Relaxed structures from a DFT study of the aqueous cleavage of the Si-O bond of SiH2(SiH3)-OH (a cluster model of silicon) by F⁻; 3 further explicit waters

They can include metastable forms and fragments. Learned potentials proposed many of the starting structures.

The reactants' complex (1 F, 12 H, 4 O and 2 Si atoms, charge -1, singlet), relaxed in B3LYP-D4 in a continuum of water:
19
pbc="F F F"
Si 0.232 -0.485 -2.044
Si -0.713 -1.795 -0.33
O -0.156 -1.356 1.167
F -0.655 1.029 1.767
O 1.583 1.989 0.859
O 2.616 -0.616 1.14
O -2.636 1.689 0.186
H 0.045 0.966 -1.773
H 1.69 -0.745 -2.18
H -0.419 -0.802 -3.345
H -0.348 -3.223 -0.521
H -2.198 -1.684 -0.398
H -0.369 -0.401 1.453
H 1.44 2.193 -0.078
H -3.036 0.853 -0.092
H 1.737 -1.042 1.201
H 2.382 0.33 1.008
H 0.696 1.674 1.191
H -1.89 1.426 0.789

The products' complex (1 F, 12 H, 4 O and 2 Si atoms, charge -1, singlet), relaxed in B3LYP-D4 in a continuum of water:
19
pbc="F F F"
Si 1.377 0.532 1.318
Si 0.177 1.553 -0.442
O 1.442 -1.431 -2.249
F 1.698 1.189 -1.465
O -0.562 -2.42 -0.511
O -2.273 -0.715 0.829
O -1.368 1.784 0.467
H 1.78 -0.868 0.998
H 0.637 0.472 2.614
H 2.646 1.268 1.596
H -0.58 0.787 -1.465
H 0.425 3.004 -0.673
H 1.576 -0.491 -2.001
H -1.163 -1.787 -0.044
H -0.095 -2.882 0.201
H -3.164 -0.772 0.452
H -2.005 0.242 0.723
H -1.284 2.28 1.295
H 0.736 -1.746 -1.643

An intermediate (1 F, 12 H, 4 O and 2 Si atoms, charge -1, singlet), relaxed in B3LYP-D4 in a continuum of water:
19
pbc="F F F"
Si -0.247 -1.955 0.307
Si 1.362 -0.313 0.844
O 2.143 -0.259 -0.785
F 0.478 -0.22 2.485
O 0.245 0.8 -2.357
O -1.83 1.638 -0.736
O -1.694 1.404 2.081
H -1.63 -1.397 0.281
H -0.268 -3.054 1.319
H -0.036 -2.61 -1.019
H 2.58 -0.769 1.573
H 1.107 1.146 0.73
H 2.464 -1.114 -1.111
H 1.003 0.413 -1.835
H 0.621 1.561 -2.825
H -1.073 1.329 -1.294
H -2.584 1.108 -1.034
H -0.928 0.823 2.275
H -1.712 1.47 1.101
